Relaxed structures from a DFT study of ScCl3 adsorbed on Al/Sc-terminated Al3Sc(111) precovered with 10.3 Sc per nm²

They can include metastable forms and reference structures, such as a clean host or a free molecule. Learned potentials proposed many of the starting structures, and made any amorphous part.

A slab (Al48Cl3Sc29, net moment 0.3 μB), relaxed in rev-vdW-DF2 with the first 32 atoms held:
80
Lattice="11.5808 0 0 -5.7904 10.0292 0 0 0 25" pbc="T T F"
Sc 0 0 6
Al 2.895 0 6
Sc 5.79 0 6
Al 8.686 0 6
Al -1.448 2.507 6
Al 1.448 2.507 6
Al 4.343 2.507 6
Al 7.238 2.507 6
Sc -2.895 5.015 6
Al 0 5.015 6
Sc 2.895 5.015 6
Al 5.79 5.015 6
Al -4.343 7.522 6
Al -1.448 7.522 6
Al 1.448 7.522 6
Al 4.343 7.522 6
Al 1.448 0.836 8.364
Al 4.343 0.836 8.364
Al 7.238 0.836 8.364
Al 10.133 0.836 8.364
Sc 0 3.343 8.364
Al 2.895 3.343 8.364
Sc 5.79 3.343 8.364
Al 8.686 3.343 8.364
Al -1.448 5.85 8.364
Al 1.448 5.85 8.364
Al 4.343 5.85 8.364
Al 7.238 5.85 8.364
Sc -2.895 8.358 8.364
Al 0 8.358 8.364
Sc 2.895 8.358 8.364
Al 5.79 8.358 8.364
Sc 2.894 1.672 10.725
Al 5.786 1.683 10.74
Sc 8.678 1.672 10.727
Al 4.322 4.182 10.75
Sc -0.004 6.692 10.726
Sc 5.785 6.689 10.743
Al -4.356 9.21 10.75
Al -1.46 9.191 10.74
Al 1.45 9.192 10.738
Al -0.003 1.671 10.774
Al -1.456 4.184 10.769
Al 1.447 4.182 10.774
Al 7.246 4.183 10.753
Al -2.894 6.677 10.753
Al 2.885 6.677 10.754
Al 4.346 9.207 10.754
Al 5.781 4.914 13.022
Al -4.261 7.58 13.022
Al 4.247 7.577 13.022
Sc 5.781 0.005 13.057
Al -1.414 2.537 13.09
Al 1.402 2.534 13.09
Al 4.38 2.52 13.098
Al 7.188 2.519 13.094
Al -0.009 4.971 13.09
Al -1.483 7.56 13.094
Al 1.47 7.563 13.096
Al -2.888 9.991 13.098
Al 2.871 9.989 13.096
Sc 11.569 0 13.223
Sc 2.889 5.025 13.223
Sc 8.67 5.024 13.218
Sc 5.787 6.688 15.186
Sc 2.873 1.685 15.428
Sc 8.702 1.683 15.423
Sc -0.002 6.666 15.422
Sc -0.004 3.347 15.465
Sc 5.789 3.404 15.482
Sc -2.947 8.328 15.481
Sc 2.941 8.33 15.482
Sc 5.784 0.003 16.01
Sc 3.183 5.177 16.425
Sc 8.408 5.176 16.418
Sc 5.794 9.695 16.425
Sc 5.793 6.679 18.088
Cl 3.732 5.489 18.827
Cl 7.858 5.49 18.82
Cl 5.796 9.06 18.826

A slab (Al48Cl3Sc29), relaxed in rev-vdW-DF2 with the first 32 atoms held:
80
Lattice="11.5808 0 0 -5.7904 10.0292 0 0 0 25" pbc="T T F"
Sc 0 0 6
Al 2.895 0 6
Sc 5.79 0 6
Al 8.686 0 6
Al -1.448 2.507 6
Al 1.448 2.507 6
Al 4.343 2.507 6
Al 7.238 2.507 6
Sc -2.895 5.015 6
Al 0 5.015 6
Sc 2.895 5.015 6
Al 5.79 5.015 6
Al -4.343 7.522 6
Al -1.448 7.522 6
Al 1.448 7.522 6
Al 4.343 7.522 6
Al 1.448 0.836 8.364
Al 4.343 0.836 8.364
Al 7.238 0.836 8.364
Al 10.133 0.836 8.364
Sc 0 3.343 8.364
Al 2.895 3.343 8.364
Sc 5.79 3.343 8.364
Al 8.686 3.343 8.364
Al -1.448 5.85 8.364
Al 1.448 5.85 8.364
Al 4.343 5.85 8.364
Al 7.238 5.85 8.364
Sc -2.895 8.358 8.364
Al 0 8.358 8.364
Sc 2.895 8.358 8.364
Al 5.79 8.358 8.364
Sc 2.89 1.675 10.744
Sc 8.681 1.678 10.727
Al -1.445 4.178 10.738
Al 4.329 4.195 10.75
Al 7.225 4.177 10.739
Al -2.9 6.698 10.739
Sc -0.008 6.687 10.727
Sc 5.789 6.687 10.726
Al -4.364 9.197 10.749
Al -0.011 1.662 10.754
Al 5.792 1.663 10.752
Al 1.45 4.193 10.754
Al 2.892 6.686 10.774
Al -1.439 9.197 10.752
Al 1.439 9.198 10.769
Al 4.341 9.197 10.774
Al 1.35 2.564 13.023
Al 4.426 2.567 13.023
Al -2.905 9.929 13.023
Al -1.426 2.549 13.096
Al 7.202 2.546 13.094
Al -0.025 4.976 13.097
Al 5.798 4.979 13.098
Sc 8.676 5.02 13.052
Al -4.306 7.535 13.099
Al -1.499 7.534 13.094
Al 4.296 7.549 13.092
Al 1.481 7.552 13.091
Al 2.886 9.986 13.091
Sc -0.006 0.011 13.219
Sc 5.774 0.009 13.216
Sc 2.883 5.014 13.22
Sc 2.892 1.675 15.184
Sc 8.683 1.655 15.424
Sc 0.014 6.7 15.424
Sc 5.767 6.701 15.431
Sc 0.043 3.32 15.483
Sc 5.739 3.318 15.482
Sc -2.897 8.419 15.483
Sc 2.889 8.363 15.466
Sc 8.678 5.02 16.006
Sc 0.288 0.165 16.418
Sc 5.509 0.164 16.413
Sc 2.896 4.685 16.42
Sc 2.896 1.669 18.087
Cl 0.835 0.475 18.821
Cl 4.962 0.479 18.816
Cl 2.892 4.05 18.822
